Relaxed structures: Fm-3m Al(111) on P-31m Li2ZrF6(10-11)

13 cells of Al(111) on 3 of Li2ZrF6(10-11), with [1-21] along [1-210]; the film is strained by +2.9% and +0.7% in the plane and −1.2% along its normal. The learned potential PET-MAD placed the film on the substrate, for up to three pairs of terminations. DFT then relaxed up to 6 Å on each side of the interface, with the rest of the substrate held and the rest of the film rigid, and the same atoms of each slab alone.

The interface (Al78F108Li36Zr18), relaxed in r2SCAN+rVV10:
240
Lattice="4.9053 0 0 -2.4526 18.8077 0 0 0 46.08" pbc="T T F"
F 0.808 5.822 6.596
F 3.261 12.091 6.596
F 0.808 18.361 6.596
F 0.829 0.865 7.582
F 3.282 7.134 7.582
F 0.829 13.403 7.582
Li -0.131 2.345 8.093
F 4.025 4.186 8.102
Li 2.322 8.615 8.093
F 1.572 10.456 8.102
Li -0.131 14.884 8.093
F -0.88 16.725 8.102
Zr -0.076 6.074 8.275
Zr 2.377 12.343 8.275
Zr -0.076 18.613 8.275
F 3.147 1.697 8.577
F 0.694 7.966 8.577
F -1.758 14.235 8.577
Li 2.479 3.481 9.091
Li 0.027 9.751 9.091
Li 2.479 16.02 9.091
F 1.578 5.219 9.184
F -0.875 11.489 9.184
F 1.578 17.758 9.184
F 0.795 2.676 9.716
F 3.248 8.945 9.716
F 0.795 15.214 9.716
F 4.08 6.149 10.213
F 1.628 12.418 10.213
F -0.825 18.688 10.213
F 3.272 3.599 10.783
F 0.82 9.868 10.783
F -1.633 16.138 10.783
Li 2.45 5.433 10.984
Li -0.003 11.702 10.984
Li 2.45 17.971 10.984
F 4.098 0.923 11.31
F 1.645 7.192 11.31
F -0.808 13.461 11.31
Zr 0.014 2.745 11.598
Zr 2.466 9.014 11.598
Zr 0.014 15.283 11.598
F 0.837 4.568 11.804
F 3.29 10.838 11.804
F 0.837 17.107 11.804
Li 2.443 0.067 12.027
Li -0.01 6.336 12.027
Li 2.443 12.606 12.027
F 1.64 1.843 12.368
F -0.813 8.112 12.368
F 1.64 14.381 12.368
F 3.271 5.513 12.852
F 0.818 11.783 12.852
F -1.634 18.052 12.852
F 4.087 2.804 13.425
F 1.635 9.074 13.425
F -0.818 15.343 13.425
F 3.269 0.204 13.894
F 0.816 6.474 13.894
F -1.636 12.743 13.894
Li 2.453 1.984 14.18
Li 0 8.253 14.18
Li 2.453 14.522 14.18
F 1.635 3.763 14.465
F -0.818 10.032 14.465
F 1.635 16.301 14.465
Zr 2.453 5.598 14.7
Zr 0 11.867 14.7
Zr 2.453 18.137 14.7
F 0.818 1.165 14.936
F 3.271 7.434 14.936
F 0.818 13.703 14.936
Li 0 2.943 15.221
Li 2.453 9.213 15.221
Li 0 15.482 15.221
F 4.089 4.723 15.507
F 1.636 10.992 15.507
F -0.816 17.261 15.507
F 3.271 2.123 15.976
F 0.818 8.392 15.976
F -1.634 14.661 15.976
F 1.634 5.683 16.549
F -0.818 11.952 16.549
F 1.635 18.221 16.549
F 0.816 3.083 17.018
F 3.269 9.352 17.018
F 0.816 15.621 17.018
Li 0 4.862 17.304
Li 2.453 11.132 17.304
Li 0 17.401 17.304
F 1.634 0.372 17.589
F -0.818 6.641 17.589
F 1.634 12.91 17.589
Zr 2.453 2.208 17.825
Zr 0 8.477 17.825
Zr 2.453 14.746 17.825
F 3.271 4.043 18.06
F 0.818 10.312 18.06
F -1.635 16.582 18.06
Li 2.453 5.822 18.345
Li 0 12.091 18.345
Li 2.453 18.36 18.345
F 4.089 1.332 18.631
F 1.636 7.601 18.631
F -0.816 13.87 18.631
F 0.818 5.001 19.1
F 3.271 11.271 19.1
F 0.818 17.54 19.1
F 1.635 2.292 19.673
F -0.818 8.562 19.673
F 1.635 14.831 19.673
F 3.279 5.956 20.167
F 0.823 12.235 20.168
F -1.621 18.501 20.158
Li 0.012 1.465 20.443
Li 2.461 7.743 20.439
Li 0.011 14.023 20.462
F 4.089 3.249 20.731
F 1.637 9.521 20.718
F -0.808 15.792 20.686
Zr 0.013 17.614 20.944
Zr 0.005 5.075 20.957
Zr 2.451 11.351 20.954
F 3.275 0.644 21.193
F 0.83 6.903 21.217
F -1.622 13.169 21.203
Li 2.479 2.4 21.5
Li 0.024 8.686 21.495
Li 2.475 14.935 21.479
F 1.682 16.741 21.679
F 1.652 4.207 21.762
F -0.798 10.497 21.757
F 0.835 1.63 22.233
F 3.282 7.909 22.229
F 0.821 14.196 22.276
F 4.139 5.137 22.834
F 1.689 11.426 22.838
F -0.727 17.643 22.828
F -1.546 15.105 23.218
F 0.872 8.867 23.303
F 3.329 2.591 23.368
Li 2.502 16.863 23.381
Li 2.442 4.337 23.48
Li -0.008 10.649 23.476
F 1.776 18.619 23.746
F 1.741 6.103 23.96
Zr 0.1 1.664 24.123
Zr 2.541 7.987 24.114
F -0.693 12.424 24.055
Zr 0.089 14.32 24.17
F 0.999 16.138 24.3
F 0.834 3.541 24.421
F 3.32 9.85 24.37
Li 0.251 17.95 24.611
Li 0.164 5.415 24.727
Li 2.613 11.729 24.742
F 1.712 0.72 24.752
F -0.781 7.036 24.818
F 1.693 13.367 24.841
F -0.858 15.047 25.789
F 4.127 1.331 25.896
F 1.645 8.189 25.893
Al -0.815 15.382 27.834
Al 4.108 0.986 27.879
Al 1.648 8.185 27.879
Al 4.097 3.887 28.038
Al 1.644 5.312 28.023
Al 1.637 11.067 28.016
Al -0.818 12.503 28.047
Al 1.646 16.869 27.99
Al -0.797 18.3 28.013
Al 1.665 2.427 28.088
Al -0.794 6.749 28.073
Al -0.797 9.624 28.056
Al 1.647 13.962 28.084
Al 2.474 0.931 30.326
Al -0.004 2.375 30.33
Al 2.452 3.85 30.344
Al 0.002 5.285 30.339
Al 2.448 6.754 30.332
Al 0.02 8.184 30.341
Al 2.447 9.612 30.322
Al -0.003 11.076 30.335
Al 2.446 12.51 30.342
Al -0.009 13.988 30.332
Al 2.471 15.431 30.322
Al 0 16.848 30.294
Al 2.453 18.314 30.301
Al 0.811 0.95 32.643
Al 3.263 2.396 32.643
Al 0.811 3.843 32.643
Al 3.263 5.29 32.643
Al 0.811 6.737 32.643
Al 3.263 8.183 32.643
Al 0.811 9.63 32.643
Al 3.263 11.077 32.643
Al 0.811 12.524 32.643
Al -1.642 13.97 32.643
Al 0.811 15.417 32.643
Al -1.642 16.864 32.643
Al 0.811 18.311 32.643
Al 4.081 0.95 34.911
Al 1.628 2.396 34.911
Al 4.081 3.843 34.911
Al 1.628 5.29 34.911
Al -0.824 6.737 34.911
Al 1.628 8.183 34.911
Al -0.824 9.63 34.911
Al 1.628 11.077 34.911
Al -0.824 12.524 34.911
Al 1.628 13.97 34.911
Al -0.824 15.417 34.911
Al 1.628 16.864 34.911
Al -0.824 18.311 34.911
Al 2.428 0.946 37.176
Al -0.025 2.393 37.176
Al 2.428 3.839 37.176
Al -0.025 5.286 37.176
Al 2.428 6.733 37.176
Al -0.025 8.18 37.176
Al 2.428 9.626 37.176
Al -0.025 11.073 37.176
Al 2.428 12.52 37.176
Al -0.025 13.967 37.176
Al 2.428 15.413 37.176
Al -0.025 16.86 37.176
Al 2.428 18.307 37.176
Al 0.784 0.94 39.47
Al 3.237 2.387 39.47
Al 0.784 3.833 39.47
Al 3.237 5.28 39.47
Al 0.784 6.727 39.47
Al 3.237 8.174 39.47
Al 0.784 9.62 39.47
Al 3.237 11.067 39.47
Al 0.784 12.514 39.47
Al -1.668 13.961 39.47
Al 0.784 15.407 39.47
Al -1.668 16.854 39.47
Al 0.784 18.301 39.47

The strained slab of Fm-3m Al(111) alone (Al78), relaxed in r2SCAN+rVV10:
78
Lattice="4.9053 0 0 -2.4526 18.8077 0 0 0 25.6" pbc="T T F"
Al 4.12 0.943 7.037
Al 1.667 2.39 7.037
Al 4.12 3.837 7.037
Al 1.667 5.283 7.037
Al -0.786 6.73 7.037
Al 1.667 8.177 7.037
Al -0.786 9.624 7.037
Al 1.667 11.07 7.037
Al -0.786 12.517 7.037
Al 1.667 13.964 7.037
Al -0.786 15.411 7.037
Al 1.667 16.857 7.037
Al -0.786 18.304 7.037
Al 2.47 0.938 9.353
Al 0.018 2.385 9.353
Al 2.47 3.831 9.353
Al 0.018 5.278 9.353
Al 2.47 6.725 9.353
Al 0.018 8.171 9.353
Al 2.47 9.618 9.353
Al 0.018 11.065 9.353
Al 2.47 12.512 9.353
Al 0.018 13.958 9.353
Al 2.47 15.405 9.353
Al 0.018 16.852 9.353
Al 2.47 18.299 9.353
Al 0.824 0.94 11.665
Al 3.276 2.387 11.665
Al 0.824 3.833 11.665
Al 3.276 5.28 11.665
Al 0.824 6.727 11.665
Al 3.276 8.174 11.665
Al 0.824 9.62 11.665
Al 3.276 11.067 11.665
Al 0.824 12.514 11.665
Al -1.629 13.961 11.665
Al 0.824 15.407 11.665
Al -1.629 16.854 11.665
Al 0.824 18.301 11.665
Al 4.094 0.94 13.934
Al 1.641 2.387 13.934
Al 4.094 3.833 13.934
Al 1.641 5.28 13.934
Al -0.811 6.727 13.934
Al 1.641 8.174 13.934
Al -0.811 9.62 13.934
Al 1.641 11.067 13.934
Al -0.811 12.514 13.934
Al 1.641 13.961 13.934
Al -0.811 15.407 13.934
Al 1.641 16.854 13.934
Al -0.811 18.301 13.934
Al 2.441 0.936 16.198
Al -0.012 2.383 16.198
Al 2.441 3.83 16.198
Al -0.012 5.277 16.198
Al 2.441 6.723 16.198
Al -0.012 8.17 16.198
Al 2.441 9.617 16.198
Al -0.012 11.063 16.198
Al 2.441 12.51 16.198
Al -0.012 13.957 16.198
Al 2.441 15.404 16.198
Al -0.012 16.851 16.198
Al 2.441 18.297 16.198
Al 0.797 0.93 18.492
Al 3.25 2.377 18.492
Al 0.797 3.824 18.492
Al 3.25 5.271 18.492
Al 0.797 6.717 18.492
Al 3.25 8.164 18.492
Al 0.797 9.611 18.492
Al 3.25 11.058 18.492
Al 0.797 12.504 18.492
Al -1.655 13.951 18.492
Al 0.797 15.398 18.492
Al -1.655 16.845 18.492
Al 0.797 18.291 18.492
